Relaxed structures from a DFT study of interstitial O in a stack of amorphous ZrO2 between TiN(001) electrodes

They can include metastable forms and reference structures, such as a clean host or a free molecule. Learned potentials proposed many of the starting structures, and made any amorphous part.

A periodic cell (N65O105Ti65Zr52, net moment 0.9 μB), relaxed in r2SCAN:
287
Lattice="10.79 0 0 0 10.79 0 -0.0182 1.309 27.4217" pbc="T T T"
Ti 7.789 0.386 0.044
N 3.296 1.688 0.009
Ti 9.559 2.949 0.007
N 0.809 3.346 0.025
Ti 2.829 3.759 0.009
Ti 6.989 4.622 0.011
Ti 0.421 5.411 0.033
Ti 4.523 6.24 0.036
Ti 3.696 10.438 0.036
N 5.774 0.022 0.076
Ti 1.308 1.26 0.054
Ti 5.298 2.065 0.055
N 2.451 5.822 0.067
N 6.6 6.646 0.052
Ti 8.653 7.036 0.05
Ti 2.061 7.931 0.092
Ti 6.15 8.714 0.095
Ti 10.404 9.546 0.052
N 1.636 9.992 0.104
Ti 9.928 0.822 2.045
Ti 7.419 2.48 2.039
Ti 9.082 4.989 2.05
N 7.831 0.418 2.101
N 1.216 1.266 2.15
Ti 3.29 1.689 2.143
N 5.353 2.096 2.129
N 9.51 2.918 2.084
Ti 0.812 3.352 2.11
N 2.891 3.763 2.095
Ti 4.956 4.188 2.083
N 7.022 4.576 2.083
N 0.377 5.425 2.099
Ti 2.467 5.831 2.15
N 4.531 6.248 2.127
Ti 6.599 6.642 2.148
N 8.678 7.064 2.109
Ti 10.771 7.492 2.103
Ti 4.106 8.32 2.128
N 6.181 8.728 2.147
Ti 8.249 9.149 2.072
N 10.338 9.542 2.111
N 2.04 7.908 2.156
Ti 1.618 9.978 2.174
N 3.697 10.4 2.15
Ti 5.762 10.813 2.158
N 9.795 0.641 4.049
Ti 9.453 2.953 4.125
N 0.941 3.538 4.074
Ti 7.848 0.414 4.238
Ti 1.213 1.262 4.245
Ti 5.367 2.103 4.242
N 7.446 2.504 4.216
N 4.951 4.174 4.234
Ti 7.013 4.583 4.226
N 9.098 4.979 4.234
Ti 0.367 5.436 4.221
N 2.469 5.85 4.248
Ti 4.546 6.248 4.245
N 6.604 6.659 4.24
Ti 8.673 7.057 4.217
N 10.754 7.484 4.243
Ti 2.055 7.905 4.243
Ti 6.174 8.728 4.242
N 8.252 9.123 4.237
Ti 10.326 9.527 4.227
N 3.267 1.679 4.271
Ti 2.9 3.772 4.255
N 4.113 8.318 4.265
N 1.616 9.997 4.278
Ti 3.7 10.392 4.296
N 5.771 10.803 4.266
O 10.686 2.134 5.322
N 7.001 4.597 6.348
Ti 6.608 6.684 6.328
N 7.872 0.435 6.385
Ti 3.313 1.665 6.428
N 5.365 2.095 6.383
Ti 7.412 2.501 6.378
Ti 0.786 3.385 6.446
N 2.843 3.762 6.366
Ti 4.943 4.188 6.395
Ti 9.064 5.033 6.413
N 0.369 5.402 6.379
Ti 2.439 5.844 6.352
N 4.529 6.252 6.364
N 8.674 7.081 6.365
Ti 10.747 7.49 6.371
N 2.045 7.899 6.412
Ti 4.133 8.309 6.396
N 6.192 8.74 6.386
Ti 8.259 9.139 6.38
N 10.335 9.568 6.395
Ti 1.636 9.939 6.402
N 3.72 10.373 6.394
Ti 5.799 10.803 6.384
Ti 9.93 0.808 6.477
N 1.377 1.123 6.534
N 9.309 3.083 6.637
Ti 2.88 3.847 8.414
Ti 6.982 4.618 8.444
N 6.598 6.681 8.405
Ti 3.731 10.293 8.443
Ti 1.142 1.218 8.465
N 3.285 1.65 8.491
Ti 5.439 2.074 8.453
N 7.399 2.492 8.489
N 0.808 3.386 8.514
N 4.928 4.191 8.54
Ti 0.339 5.491 8.469
N 2.45 5.843 8.477
Ti 4.52 6.327 8.459
Ti 8.646 7.107 8.462
N 10.759 7.48 8.518
Ti 6.226 8.724 8.489
N 8.264 9.123 8.516
Ti 10.366 9.469 8.488
N 1.626 9.964 8.536
Ti 7.848 11.189 8.479
N 9.906 0.834 8.648
Ti 9.384 2.934 8.554
N 9.059 5.033 8.591
Ti 2.047 7.875 8.572
N 4.144 8.317 8.557
N 5.799 10.81 8.554
O 6.936 4.539 10.437
O 2.976 3.594 10.469
O 4.594 6.344 10.543
O 8.611 6.987 10.501
Zr 3.146 1.496 10.609
O 1.093 1.584 10.607
O 5.196 2.098 10.61
O 9.583 2.985 10.554
O 2.256 7.985 10.606
O 6.241 8.829 10.625
O 10.138 9.468 10.639
O 3.973 10.377 10.663
O 7.928 10.954 10.722
Zr 4.95 4.392 10.807
Zr 0.893 3.841 10.941
Zr 9.982 0.818 10.986
Zr 8.833 5.034 10.972
Zr 5.967 11.054 11.31
Zr 4.251 8.248 11.365
Zr 8.199 8.7 11.442
Zr 0.821 8.595 11.889
O 1.887 4.984 12.283
O 10.309 4.348 12.549
O 0.622 10.518 12.562
O 3.147 1.55 12.68
O 10.094 7.644 12.704
O 9.558 1.593 12.808
O 5.23 4.255 12.843
O 7.852 4.818 12.839
O 5.477 9.771 12.83
O 7.482 7.482 13.039
O 2.709 8.851 12.998
O 6.181 1.375 13.106
O 4.728 7.163 13.053
O 8.431 9.878 13.258
Zr 8.842 3.286 13.738
Zr 6.313 5.946 13.764
Zr 2.35 10.811 13.81
Zr 4.585 2.542 13.868
Zr 1.113 4.765 14.046
Zr 9.772 11.071 14.408
O 2.964 3.701 14.487
Zr 9 7.797 14.49
Zr 6.485 10.448 14.499
O 1.777 6.591 14.656
Zr 3.556 7.673 14.717
O 0.984 0.943 14.889
O 10.498 3.313 14.928
O 4.08 11.462 14.874
O 8.059 1.384 14.969
O 10.502 9.236 14.975
O 4.83 5.982 15.21
O 7.814 3.933 15.334
O 10.052 6.08 15.338
O 7.448 6.599 15.498
O 5.122 8.916 15.514
O 2.458 9.498 15.531
O 7.775 9.151 15.588
O 5.248 3.099 15.715
Zr 3.749 4.59 16.194
O 1.596 4.464 16.372
O 6.106 11.247 16.477
Zr 7.111 2.37 16.629
O 10.058 11.413 16.558
Zr 0.314 2.431 16.695
O 3.085 6.951 16.74
Zr 0.638 9.903 16.743
Zr 3.984 10.491 16.697
Zr 8.66 5.211 16.779
Zr 0.996 6.425 16.769
Zr 6.631 8.14 17.019
O 10.568 8.017 17.233
O 1.879 1.071 17.411
O 9.207 3.035 17.457
O 6.919 4.305 17.668
O 10.37 5.4 17.977
O 8.025 6.789 18.014
O 5.07 9.241 18.047
O 3.834 3.909 18.057
O 5.342 6.723 18.1
O 2.381 9.349 18.061
O 4.298 0.954 18.241
O 7.648 9.295 18.42
O 7.477 1.558 18.565
O 0.785 3.05 18.641
Zr 3.608 7.67 18.71
O 10.639 9.887 18.733
Zr 2.867 2.371 18.814
O 1.824 6.493 18.777
Zr 9.314 8.253 18.955
Zr 6.105 10.902 19.035
Zr 6.331 5.375 19.26
Zr 9.14 2.488 19.603
Zr 0.706 5.125 19.751
Zr 1.561 10.167 19.768
O 7.851 4.043 20.17
O 5.201 1.611 20.388
O 9.941 6.56 20.37
O 3.511 9.424 20.446
O 2.424 1.102 20.491
O 10.575 1.071 20.529
O 2.314 3.705 20.464
O 3.937 6.732 20.517
O 5.247 4.301 20.588
O 7.208 6.584 20.695
O 6.121 9.962 20.8
O 9.102 9.069 20.891
O 10.271 3.824 20.954
O 1.198 8.71 21.008
O 8.042 1.62 21.206
Zr 3.531 4.925 21.599
O 1.573 6.049 21.552
Zr 6.28 2.801 21.723
Zr 8.664 5.286 21.658
Zr 1.151 2.354 21.814
Zr 4.196 11.217 21.764
Zr 6.943 8.4 21.883
Zr 3.135 8.043 22.035
Zr 9.316 10.926 21.964
Zr 10.521 7.748 22.104
O 5.291 7.904 22.62
O 5.508 1.426 22.925
O 2.775 1.592 22.858
O 8.381 7.111 22.887
O 7.568 4.032 22.955
O 10.423 1.684 23.077
O 1.866 3.896 23.055
O 4.597 3.977 23.064
O 10.262 5.683 23.134
O 10.445 9.624 23.096
O 3.576 9.751 23.117
O 7.774 10.058 23.078
O 3.449 6.259 23.237
O 1.426 7.799 23.416
Zr 1.473 5.739 23.882
Zr 3.319 2.759 24.521
Zr 9.055 6.386 24.808
Zr 4.773 5.737 24.855
Zr 0.242 8.888 24.944
Zr 10.246 2.14 25.113
Zr 7.271 3.61 25.088
Zr 4.068 9.712 25.113
Zr 7.986 10.336 25.103
O 8.01 1.677 25.177
O 6.95 5.747 25.179
O 9.358 4.147 25.26
O 2.892 4.914 25.312
O 8.85 8.415 25.347
O 1.367 2.57 25.376
O 5.236 3.527 25.394
O 0.291 6.697 25.409
O 4.46 7.612 25.416
O 6.085 9.999 25.437
O 10.188 10.848 25.402
O 3.738 11.749 25.414
O 2.095 9.332 25.516
N 9.937 2.152 27.323
N 7.393 3.785 27.294
N 4.904 5.507 27.296
N 9.056 6.294 27.271
N 10.769 8.799 27.36
N 4.09 9.645 27.402
N 8.22 10.431 27.367

A periodic cell (N65O105Ti65Zr52, net moment 0.9 μB), relaxed in r2SCAN:
287
Lattice="10.79 0 0 0 10.79 0 -0.0182 1.309 27.4217" pbc="T T T"
Ti 7.795 0.383 0.048
Ti 1.323 1.276 0.04
Ti 5.281 2.065 0.032
Ti 9.586 2.953 0.005
N 0.807 3.341 0.026
Ti 2.82 3.77 0.028
Ti 0.415 5.393 0.05
Ti 4.523 6.256 0.036
Ti 10.414 9.549 0.046
Ti 3.718 10.431 0.038
N 5.779 0.028 0.067
N 2.451 5.827 0.079
N 6.602 6.654 0.052
Ti 8.662 7.051 0.052
Ti 2.063 7.912 0.093
Ti 6.16 8.722 0.091
N 1.639 9.986 0.104
Ti 9.966 0.836 2.031
Ti 7.397 2.52 2.021
Ti 9.069 4.991 2.047
N 7.854 0.433 2.114
N 1.239 1.268 2.112
Ti 3.296 1.681 2.124
N 5.341 2.108 2.101
N 9.511 2.925 2.08
Ti 0.804 3.339 2.134
N 2.869 3.756 2.115
Ti 4.94 4.194 2.084
N 7.007 4.601 2.059
N 0.38 5.405 2.123
N 4.524 6.253 2.128
Ti 6.594 6.658 2.146
N 8.684 7.069 2.113
Ti 10.782 7.477 2.117
Ti 4.112 8.328 2.13
N 6.191 8.741 2.149
Ti 8.271 9.149 2.069
N 10.358 9.535 2.105
N 3.71 10.403 2.15
Ti 2.461 5.825 2.166
N 2.048 7.901 2.158
Ti 1.638 9.976 2.168
Ti 5.774 10.83 2.155
N 10.124 0.693 4.005
N 7.26 2.643 4.033
Ti 9.508 2.966 4.128
Ti 7.868 0.418 4.162
Ti 1.218 1.263 4.242
Ti 5.339 2.107 4.233
Ti 2.862 3.765 4.25
N 4.925 4.188 4.228
Ti 7.004 4.6 4.203
N 9.091 4.986 4.231
Ti 0.365 5.41 4.243
Ti 4.524 6.266 4.25
N 6.601 6.67 4.238
Ti 8.689 7.067 4.218
N 10.76 7.481 4.248
Ti 2.05 7.891 4.249
N 8.275 9.167 4.244
Ti 10.348 9.54 4.238
N 3.284 1.685 4.266
N 0.763 3.329 4.269
N 2.454 5.832 4.258
N 4.117 8.327 4.267
Ti 6.197 8.746 4.265
N 1.649 9.965 4.271
Ti 3.715 10.391 4.278
N 5.806 10.821 4.27
O 8.737 1.673 5.305
N 7.022 4.568 6.341
Ti 6.604 6.672 6.332
N 1.183 1.265 6.369
Ti 3.261 1.67 6.426
N 5.381 2.102 6.376
Ti 7.434 2.513 6.383
Ti 0.802 3.367 6.416
N 2.868 3.773 6.365
Ti 4.948 4.178 6.381
Ti 9.082 5.03 6.417
N 0.381 5.433 6.386
Ti 2.451 5.85 6.35
N 4.531 6.257 6.366
N 8.684 7.075 6.374
Ti 10.76 7.509 6.371
N 2.04 7.913 6.41
Ti 4.115 8.324 6.397
N 6.184 8.73 6.4
Ti 8.266 9.11 6.408
N 10.337 9.58 6.399
Ti 1.615 9.985 6.385
N 3.7 10.389 6.389
Ti 5.776 10.806 6.397
Ti 9.938 0.82 6.534
N 9.625 3.117 6.637
N 7.752 11.046 6.63
Ti 5.414 2.065 8.447
N 7.415 2.503 8.44
Ti 2.878 3.852 8.411
Ti 7.006 4.613 8.443
N 6.601 6.665 8.407
Ti 3.705 10.298 8.445
Ti 1.159 1.285 8.45
N 3.278 1.662 8.47
N 4.935 4.193 8.534
Ti 0.368 5.496 8.462
N 2.455 5.854 8.469
Ti 4.521 6.327 8.457
Ti 8.649 7.081 8.478
N 10.767 7.489 8.512
Ti 6.212 8.712 8.497
N 8.261 9.098 8.547
Ti 10.359 9.473 8.493
N 1.62 9.988 8.52
Ti 9.433 2.957 8.554
N 0.833 3.404 8.561
N 9.074 5.034 8.591
Ti 2.047 7.895 8.562
N 4.13 8.317 8.557
N 5.775 10.809 8.593
Ti 7.824 11.175 8.553
N 9.902 0.836 8.662
O 6.947 4.521 10.43
O 2.987 3.6 10.467
O 4.593 6.337 10.54
O 8.611 6.979 10.508
Zr 3.141 1.498 10.593
O 1.092 1.59 10.617
O 5.2 2.099 10.608
O 9.596 2.988 10.552
O 2.245 7.985 10.602
O 6.229 8.819 10.637
O 10.14 9.466 10.643
O 3.952 10.372 10.666
O 7.919 10.946 10.748
Zr 4.959 4.384 10.804
Zr 0.902 3.84 10.948
Zr 10.002 0.816 10.984
Zr 8.841 5.027 10.98
Zr 5.947 11.046 11.316
Zr 4.24 8.24 11.365
Zr 8.194 8.699 11.44
Zr 0.818 8.589 11.894
O 1.89 4.987 12.289
O 10.311 4.343 12.554
O 0.619 10.516 12.563
O 3.15 1.548 12.673
O 10.089 7.638 12.705
O 9.553 1.59 12.804
O 5.232 4.254 12.84
O 7.852 4.814 12.84
O 5.461 9.771 12.839
O 7.476 7.48 13.038
O 2.704 8.846 12.998
O 6.177 1.372 13.11
O 4.723 7.159 13.053
O 8.428 9.868 13.264
Zr 8.841 3.281 13.741
Zr 6.311 5.944 13.764
Zr 2.352 10.812 13.805
Zr 4.581 2.541 13.865
Zr 1.112 4.766 14.051
Zr 9.772 11.068 14.404
O 2.962 3.701 14.487
Zr 8.996 7.798 14.49
Zr 6.483 10.447 14.501
O 1.775 6.592 14.659
Zr 3.554 7.673 14.718
O 0.984 0.941 14.884
O 10.498 3.312 14.929
O 4.072 11.468 14.877
O 8.06 1.383 14.968
O 10.501 9.234 14.975
O 4.83 5.982 15.211
O 7.814 3.931 15.336
O 10.051 6.078 15.339
O 7.448 6.597 15.497
O 5.12 8.916 15.515
O 2.458 9.497 15.529
O 7.772 9.15 15.592
O 5.247 3.099 15.712
Zr 3.75 4.588 16.194
O 1.595 4.464 16.371
O 6.104 11.248 16.474
Zr 7.109 2.37 16.629
O 10.059 11.412 16.554
Zr 0.313 2.429 16.695
O 3.084 6.952 16.74
Zr 0.638 9.903 16.741
Zr 3.981 10.491 16.697
Zr 8.66 5.211 16.78
Zr 0.996 6.425 16.771
Zr 6.629 8.139 17.021
O 10.569 8.017 17.234
O 1.88 1.072 17.405
O 9.206 3.034 17.458
O 6.918 4.305 17.668
O 10.37 5.399 17.979
O 8.024 6.789 18.014
O 5.069 9.241 18.047
O 3.833 3.906 18.056
O 5.341 6.722 18.1
O 2.38 9.35 18.061
O 4.298 0.954 18.241
O 7.647 9.294 18.422
O 7.475 1.558 18.565
O 0.785 3.049 18.64
Zr 3.608 7.67 18.711
O 10.637 9.889 18.732
Zr 2.866 2.37 18.813
O 1.825 6.492 18.778
Zr 9.314 8.254 18.956
Zr 6.105 10.901 19.036
Zr 6.332 5.376 19.261
Zr 9.137 2.488 19.604
Zr 0.705 5.125 19.752
Zr 1.559 10.166 19.769
O 7.851 4.044 20.17
O 5.2 1.61 20.388
O 9.942 6.56 20.372
O 3.511 9.423 20.447
O 2.424 1.101 20.489
O 10.576 1.069 20.529
O 2.313 3.704 20.463
O 3.939 6.733 20.518
O 5.247 4.301 20.585
O 7.208 6.584 20.698
O 6.12 9.962 20.801
O 9.102 9.069 20.892
O 10.271 3.823 20.955
O 1.197 8.709 21.009
O 8.042 1.619 21.206
Zr 3.53 4.923 21.597
O 1.575 6.049 21.551
Zr 6.275 2.8 21.726
Zr 8.664 5.286 21.659
Zr 1.151 2.353 21.811
Zr 4.195 11.213 21.762
Zr 6.943 8.4 21.884
Zr 3.135 8.041 22.036
Zr 9.317 10.925 21.963
Zr 10.522 7.746 22.107
O 5.291 7.907 22.623
O 5.506 1.42 22.925
O 2.771 1.587 22.856
O 8.384 7.112 22.889
O 7.568 4.032 22.954
O 10.421 1.683 23.074
O 1.868 3.896 23.053
O 4.594 3.962 23.053
O 10.264 5.682 23.137
O 10.445 9.622 23.097
O 3.572 9.751 23.117
O 7.775 10.059 23.079
O 3.453 6.255 23.238
O 1.428 7.797 23.417
Zr 1.476 5.738 23.885
Zr 3.321 2.757 24.513
Zr 9.063 6.389 24.81
Zr 4.77 5.741 24.864
Zr 0.246 8.884 24.944
Zr 10.25 2.141 25.11
Zr 7.277 3.615 25.087
Zr 4.069 9.719 25.111
Zr 7.991 10.338 25.1
O 8.015 1.68 25.182
O 6.952 5.754 25.176
O 9.361 4.149 25.263
O 2.89 4.918 25.317
O 8.855 8.418 25.35
O 1.37 2.569 25.364
O 5.239 3.533 25.385
O 0.299 6.697 25.418
O 4.459 7.616 25.42
O 6.09 10.001 25.438
O 10.194 10.847 25.401
O 3.743 11.75 25.408
O 2.099 9.328 25.52
N 9.954 2.151 27.315
N 7.396 3.793 27.285
N 4.905 5.516 27.29
N 9.058 6.299 27.272
N 3.279 2.997 27.417
Ti 6.969 5.95 27.412
N -0.015 8.803 27.364
N 4.093 9.647 27.402
N 8.231 10.434 27.367

A periodic cell (N65O105Ti65Zr52, net moment 0.9 μB), relaxed in r2SCAN:
287
Lattice="10.79 0 0 0 10.79 0 -0.0182 1.309 27.4217" pbc="T T T"
Ti 7.809 0.405 0.041
N 3.299 1.684 0.013
Ti 9.58 2.952 0.018
N 0.807 3.339 0.041
Ti 2.818 3.763 0.033
Ti 4.515 6.239 0.013
N 6.596 6.637 0.045
Ti 8.675 7.041 0.047
Ti 3.725 10.429 0.033
N 5.78 0.022 0.066
Ti 1.31 1.264 0.068
Ti 5.298 2.056 0.051
Ti 0.407 5.398 0.051
N 2.45 5.82 0.08
Ti 2.063 7.92 0.095
Ti 6.15 8.726 0.087
Ti 10.425 9.564 0.052
N 1.641 9.989 0.115
Ti 7.436 2.491 2.034
N 7.863 0.449 2.104
Ti 9.951 0.851 2.051
N 1.229 1.272 2.145
Ti 3.297 1.68 2.14
N 5.361 2.095 2.124
N 9.515 2.922 2.093
Ti 0.796 3.333 2.148
N 2.865 3.746 2.116
Ti 4.935 4.172 2.08
N 7.016 4.559 2.062
Ti 9.081 4.979 2.055
N 0.375 5.41 2.123
N 4.508 6.228 2.104
Ti 6.59 6.621 2.114
N 8.683 7.068 2.114
Ti 10.778 7.51 2.112
Ti 4.113 8.304 2.116
N 6.194 8.732 2.147
Ti 8.276 9.178 2.065
N 10.373 9.575 2.112
N 3.714 10.401 2.149
Ti 5.79 10.831 2.147
Ti 2.443 5.81 2.159
N 2.046 7.905 2.157
Ti 1.651 9.998 2.182
N 6.45 6.427 4.069
N 8.438 9.377 4.056
Ti 7.883 0.469 4.232
N 9.951 0.876 4.25
Ti 5.355 2.085 4.247
N 7.44 2.504 4.208
Ti 9.52 2.931 4.228
N 4.927 4.139 4.23
Ti 7.017 4.532 4.204
N 9.088 5.008 4.234
Ti 4.502 6.216 4.246
Ti 8.739 7.03 4.165
N 10.751 7.485 4.25
Ti 2.05 7.901 4.239
Ti 6.134 8.762 4.189
Ti 10.367 9.588 4.25
Ti 1.223 1.277 4.256
N 3.291 1.68 4.271
N 0.79 3.336 4.267
Ti 2.857 3.741 4.252
Ti 0.373 5.398 4.251
N 2.447 5.822 4.253
N 4.128 8.319 4.266
N 1.641 9.985 4.277
Ti 3.704 10.401 4.303
N 5.791 10.789 4.267
O 7.448 7.908 5.246
N 7.018 4.585 6.337
N 7.863 0.412 6.389
Ti 9.935 0.844 6.446
N 1.209 1.26 6.368
Ti 3.274 1.68 6.419
N 5.362 2.093 6.377
Ti 7.439 2.494 6.353
N 9.514 2.917 6.374
Ti 0.801 3.337 6.388
N 2.866 3.763 6.359
Ti 4.944 4.163 6.383
Ti 9.102 4.97 6.41
N 0.389 5.401 6.384
Ti 2.443 5.831 6.358
N 4.545 6.25 6.371
Ti 6.595 6.64 6.362
Ti 10.783 7.498 6.388
N 2.047 7.906 6.426
Ti 4.101 8.319 6.423
Ti 8.284 9.151 6.405
N 10.332 9.559 6.398
Ti 1.628 9.982 6.391
N 3.695 10.395 6.397
Ti 5.78 10.83 6.404
N 8.861 6.946 6.574
N 6.027 8.847 6.603
Ti 1.129 1.272 8.428
Ti 5.444 2.082 8.441
Ti 2.869 3.84 8.405
Ti 7.03 4.562 8.435
N 6.607 6.657 8.391
Ti 3.699 10.305 8.445
Ti 7.851 0.424 8.477
N 3.269 1.659 8.47
N 7.435 2.486 8.459
Ti 9.446 2.907 8.479
N 0.813 3.37 8.522
N 4.936 4.179 8.53
Ti 0.372 5.458 8.46
N 2.457 5.836 8.481
Ti 4.519 6.323 8.467
Ti 8.67 7.071 8.506
N 0 7.474 8.531
Ti 6.21 8.735 8.544
N 8.274 9.118 8.488
Ti 10.386 9.489 8.485
N 1.615 9.988 8.521
N 9.911 0.827 8.646
N 9.088 4.987 8.577
Ti 2.045 7.874 8.594
N 4.122 8.32 8.587
N 5.792 10.833 8.584
O 6.942 4.504 10.423
O 9.59 2.967 10.505
O 2.982 3.593 10.462
O 4.603 6.337 10.546
O 8.618 6.959 10.534
Zr 3.14 1.492 10.59
O 1.092 1.577 10.598
O 5.197 2.097 10.605
O 2.244 7.982 10.612
O 10.136 9.465 10.639
O 6.246 8.824 10.655
O 3.962 10.373 10.666
O 7.924 10.951 10.716
Zr 4.955 4.38 10.8
Zr 0.898 3.823 10.937
Zr 9.973 0.834 10.954
Zr 8.837 4.987 10.963
Zr 5.963 11.053 11.307
Zr 4.242 8.246 11.372
Zr 8.215 8.691 11.467
Zr 0.813 8.604 11.898
O 1.878 4.982 12.279
O 10.301 4.323 12.532
O 0.616 10.52 12.572
O 3.148 1.553 12.67
O 10.077 7.669 12.714
O 9.542 1.597 12.79
O 5.228 4.256 12.837
O 7.848 4.813 12.833
O 5.457 9.782 12.838
O 2.705 8.851 12.999
O 6.181 1.38 13.105
O 4.725 7.163 13.057
O 7.477 7.484 13.058
O 8.414 9.884 13.268
Zr 8.83 3.28 13.742
Zr 6.312 5.942 13.768
Zr 2.352 10.818 13.805
Zr 4.581 2.542 13.86
Zr 1.111 4.761 14.042
Zr 9.78 11.082 14.395
O 2.958 3.704 14.483
Zr 8.994 7.802 14.51
Zr 6.483 10.449 14.497
O 1.772 6.587 14.655
Zr 3.552 7.675 14.72
O 0.987 0.956 14.88
O 10.491 3.317 14.923
O 4.073 11.472 14.876
O 8.064 1.392 14.967
O 10.496 9.246 14.976
O 4.825 5.983 15.213
O 7.802 3.941 15.335
O 10.045 6.081 15.341
O 7.441 6.598 15.509
O 5.116 8.919 15.515
O 2.453 9.503 15.529
O 7.768 9.15 15.599
O 5.242 3.102 15.711
Zr 3.747 4.586 16.191
O 1.591 4.461 16.373
O 6.104 11.252 16.475
Zr 7.108 2.372 16.628
O 10.061 11.42 16.55
Zr 0.313 2.437 16.692
O 3.078 6.959 16.74
Zr 0.633 9.907 16.742
Zr 3.979 10.497 16.696
Zr 8.653 5.212 16.785
Zr 0.991 6.425 16.769
Zr 6.623 8.139 17.025
O 10.562 8.02 17.229
O 1.882 1.083 17.4
O 9.203 3.041 17.451
O 6.912 4.306 17.671
O 10.367 5.402 17.981
O 8.02 6.789 18.021
O 5.065 9.245 18.047
O 3.828 3.911 18.058
O 5.335 6.725 18.106
O 2.375 9.359 18.062
O 4.297 0.96 18.241
O 7.644 9.295 18.425
O 7.481 1.559 18.563
O 0.77 3.043 18.647
Zr 3.602 7.676 18.714
O 10.634 9.891 18.731
Zr 2.862 2.373 18.812
O 1.819 6.5 18.778
Zr 9.311 8.255 18.957
Zr 6.106 10.905 19.034
Zr 6.325 5.376 19.265
Zr 9.148 2.492 19.598
Zr 0.704 5.13 19.755
Zr 1.555 10.17 19.772
O 7.852 4.044 20.168
O 5.208 1.611 20.386
O 9.939 6.563 20.373
O 3.506 9.419 20.442
O 2.429 1.104 20.491
O 10.582 1.068 20.532
O 2.312 3.709 20.463
O 3.933 6.731 20.519
O 5.247 4.299 20.597
O 7.204 6.584 20.7
O 6.115 9.966 20.8
O 9.1 9.072 20.893
O 10.271 3.826 20.956
O 1.191 8.717 21.014
O 8.048 1.622 21.203
Zr 3.528 4.928 21.604
O 1.57 6.053 21.552
Zr 6.293 2.798 21.719
Zr 8.662 5.288 21.659
Zr 1.153 2.356 21.814
Zr 4.201 11.22 21.762
Zr 6.941 8.405 21.884
Zr 3.13 8.046 22.036
Zr 9.319 10.927 21.967
Zr 10.517 7.749 22.109
O 5.285 7.913 22.617
O 5.508 1.434 22.923
O 2.782 1.6 22.856
O 8.38 7.113 22.889
O 7.572 4.03 22.955
O 10.428 1.687 23.08
O 1.866 3.9 23.055
O 4.596 4.002 23.084
O 10.261 5.684 23.137
O 10.439 9.625 23.104
O 3.57 9.758 23.115
O 7.772 10.062 23.076
O 3.443 6.265 23.24
O 1.422 7.801 23.419
Zr 1.472 5.742 23.888
Zr 3.318 2.758 24.525
Zr 9.059 6.388 24.808
Zr 4.768 5.719 24.851
Zr 0.245 8.886 24.949
Zr 10.254 2.145 25.118
Zr 7.279 3.612 25.089
Zr 4.071 9.709 25.11
Zr 7.994 10.342 25.102
O 8.023 1.679 25.171
O 6.95 5.747 25.173
O 9.363 4.15 25.264
O 2.886 4.913 25.321
O 1.375 2.567 25.378
O 5.241 3.523 25.398
O 0.295 6.697 25.419
O 4.455 7.606 25.408
O 8.853 8.417 25.351
O 6.093 9.996 25.434
O 10.201 10.851 25.41
O 3.742 11.746 25.412
O 2.098 9.329 25.52
N 9.953 2.159 27.331
N 7.401 3.79 27.3
N 4.903 5.503 27.292
N 9.061 6.293 27.276
Ti 6.975 5.915 27.415
N -0.015 8.803 27.364
N 4.091 9.642 27.394
N 8.235 10.437 27.364
